Relaxed structures: Y7Au2Te2

One point defect at a time was put into Y7Au2Te2: Y vacancy (next to 3 Te); Te vacancy (8-fold site). The perfect cell has 33 atoms. Its lattice was held, and the atoms relaxed.

Y7Au2Te2 (Imm2), relaxed in r2SCAN:
{"group": "Imm2", "cell": {"a": 4.063, "b": 15.622, "c": 9.778}, "sites": [["Au", "4d", 0, 0.2379, 0.9217], ["Te", "2a", 0, 0, 0.6603], ["Te", "2b", 0, 0.5, 0.7599], ["Y", "2a", 0, 0, 0.0034], ["Y", "4d", 0, 0.1265, 0.4118], ["Y", "4d", 0, 0.3159, 0.6192], ["Y", "4d", 0, 0.3605, 0.262]]}

Y7Au2Te2 (Imm2), relaxed in PBEsol:
{"group": "Imm2", "cell": {"a": 3.998, "b": 15.47, "c": 9.621}, "sites": [["Au", "4d", 0, 0.2372, 0.9228], ["Te", "2a", 0, 0, 0.6621], ["Te", "2b", 0, 0.5, 0.7587], ["Y", "2a", 0, 0, 0], ["Y", "4d", 0, 0.1253, 0.4131], ["Y", "4d", 0, 0.3165, 0.6214], ["Y", "4d", 0, 0.3599, 0.2588]]}

Y7Au2Te2 (Imm2), relaxed in r2SCAN+SOC:
{"group": "Imm2", "cell": {"a": 4.064, "b": 15.599, "c": 9.761}, "sites": [["Au", "4d", 0, 0.2381, 0.9218], ["Te", "2a", 0, 0, 0.6601], ["Te", "2b", 0, 0.5, 0.7598], ["Y", "2a", 0, 0, 0.0035], ["Y", "4d", 0, 0.1268, 0.4116], ["Y", "4d", 0, 0.3158, 0.6191], ["Y", "4d", 0, 0.3601, 0.2623]]}

A neutral Y vacancy (next to 3 Te) in Y7Au2Te2 (Imm2), 33-atom cell, relaxed in r2SCAN:
{"group": "Imm2", "cell": {"a": 12.189, "b": 15.622, "c": 9.778}, "sites": [["Au", "4d", 0, 0.2434, 0.066], ["Au", "8e", 0.1684, 0.2624, 0.5821], ["Te", "2a", 0, 0, 0.3441], ["Te", "2b", 0, 0.5, 0.2377], ["Te", "4c", 0.1685, 0, 0.7445], ["Te", "4c", 0.1712, 0.5, 0.8346], ["Y", "4c", 0.1515, 0.5, 0.4988], ["Y", "4d", 0, 0.1268, 0.5845], ["Y", "4d", 0, 0.3153, 0.3827], ["Y", "4d", 0, 0.3609, 0.7405], ["Y", "8e", 0.16, 0.1431, 0.2403], ["Y", "8e", 0.1676, 0.3755, 0.0872], ["Y", "8e", 0.169, 0.183, 0.8794]]}

A neutral Y vacancy (next to 3 Te) in Y7Au2Te2 (Imm2), 33-atom cell, relaxed in PBEsol:
{"group": "Imm2", "cell": {"a": 11.994, "b": 15.47, "c": 9.621}, "sites": [["Au", "4d", 0, 0.2439, 0.0693], ["Au", "8e", 0.1676, 0.2633, 0.5798], ["Te", "2a", 0, 0, 0.3414], ["Te", "2b", 0, 0.5, 0.2374], ["Te", "4c", 0.1674, 0, 0.7463], ["Te", "4c", 0.1709, 0.5, 0.8333], ["Y", "4c", 0.1531, 0.5, 0.5008], ["Y", "4d", 0, 0.1257, 0.5843], ["Y", "4d", 0, 0.3162, 0.3791], ["Y", "4d", 0, 0.3607, 0.7432], ["Y", "8e", 0.1616, 0.1431, 0.2433], ["Y", "8e", 0.1678, 0.183, 0.8783], ["Y", "8e", 0.169, 0.3765, 0.086]]}

A neutral Te vacancy (8-fold site) in Y7Au2Te2 (Imm2), 33-atom cell, relaxed in r2SCAN:
{"group": "Imm2", "cell": {"a": 12.189, "b": 15.622, "c": 9.778}, "sites": [["Au", "4d", 0, 0.2393, 0.4156], ["Au", "8e", 0.1684, 0.2599, 0.911], ["Te", "2a", 0, 0, 0.6729], ["Te", "4c", 0.1661, 0.5, 0.173], ["Te", "4c", 0.1673, 0, 0.0735], ["Y", "2a", 0, 0, 0.3273], ["Y", "4c", 0.163, 0.5, 0.8235], ["Y", "4d", 0, 0.1255, 0.9218], ["Y", "4d", 0, 0.3153, 0.7162], ["Y", "4d", 0, 0.3606, 0.0687], ["Y", "8e", 0.1629, 0.3758, 0.4241], ["Y", "8e", 0.1653, 0.1848, 0.214], ["Y", "8e", 0.1675, 0.1392, 0.5713]]}

A neutral Te vacancy (8-fold site) in Y7Au2Te2 (Imm2), 33-atom cell, relaxed in PBEsol:
{"group": "Imm2", "cell": {"a": 11.994, "b": 15.47, "c": 9.621}, "sites": [["Au", "4d", 0, 0.2394, 0.4146], ["Au", "8e", 0.1688, 0.2601, 0.9093], ["Te", "2a", 0, 0, 0.6706], ["Te", "4c", 0.1666, 0.5, 0.1696], ["Te", "4c", 0.1669, 0, 0.0756], ["Y", "2a", 0, 0, 0.3315], ["Y", "4c", 0.1635, 0.5, 0.8287], ["Y", "4d", 0, 0.1244, 0.9202], ["Y", "4d", 0, 0.3163, 0.7148], ["Y", "4d", 0, 0.3599, 0.0712], ["Y", "8e", 0.1623, 0.3777, 0.4228], ["Y", "8e", 0.1646, 0.1844, 0.2119], ["Y", "8e", 0.1671, 0.1405, 0.5746]]}

A neutral Te vacancy (8-fold site) in Y7Au2Te2 (Imm2), 33-atom cell, relaxed in r2SCAN+SOC:
{"group": "Imm2", "cell": {"a": 12.192, "b": 15.599, "c": 9.761}, "sites": [["Au", "4d", 0, 0.2394, 0.4154], ["Au", "8e", 0.1683, 0.2598, 0.9109], ["Te", "2a", 0, 0, 0.6731], ["Te", "4c", 0.1661, 0.5, 0.1731], ["Te", "4c", 0.1673, 0, 0.0736], ["Y", "2a", 0, 0, 0.3273], ["Y", "4c", 0.1631, 0.5, 0.8236], ["Y", "4d", 0, 0.126, 0.922], ["Y", "4d", 0, 0.3154, 0.7163], ["Y", "4d", 0, 0.3602, 0.0683], ["Y", "8e", 0.163, 0.3754, 0.4242], ["Y", "8e", 0.1654, 0.1848, 0.2142], ["Y", "8e", 0.1675, 0.1396, 0.571]]}
